Relaxed crystal structures

Cs3BAsP (Cc), relaxed in r2SCAN:
{"group": "Cc", "cell": {"a": 9.984, "b": 9.833, "c": 10.032, "beta": 110.08}, "sites": [["Cs", "4a", 0, 0.0525, 0], ["Cs", "4a", 0.0898, 0.4484, 0.0385], ["Cs", "4a", 0.2956, 0.1558, 0.7672], ["B", "4a", 0.2895, 0.2132, 0.2731], ["As", "4a", 0.4119, 0.2148, 0.1668], ["P", "4a", 0.1739, 0.2163, 0.3723]]}
